Relaxed surfaces of Te2CuNi2Co3 (P3m1)

Miller indices refer to the conventional cell with roughly a = 4.0 Å, c = 9.8 Å. A slab's termination, or an adsorbate's site, needn't be the most stable one. Unless it was free, the lattice is the bulk crystal's, which may come from another functional.

A (0001) slab (6 Co, 2 Cu, 4 Ni and 4 Te atoms), relaxed in r2SCAN with the first 6 atoms held:
16
Lattice="4.0242 0 0 -2.0121 3.485 0 0 0 30.2656" pbc="T T F"
Co 0 0 11.52
Ni 2.012 1.162 12.255
Te 0 2.323 13.397
Te 2.012 1.162 16.869
Cu 0 2.323 17.983
Ni 0 0 18.905
Te 2.012 1.162 7.132
Cu 0 2.323 8.239
Ni 0 0 9.17
Co 2.012 1.162 9.785
Co 0 2.323 10.723
Co 2.012 1.162 19.531
Co 0 2.323 20.467
Co 0 0 21.257
Ni 2.012 1.162 22.004
Te 0 2.323 23.139
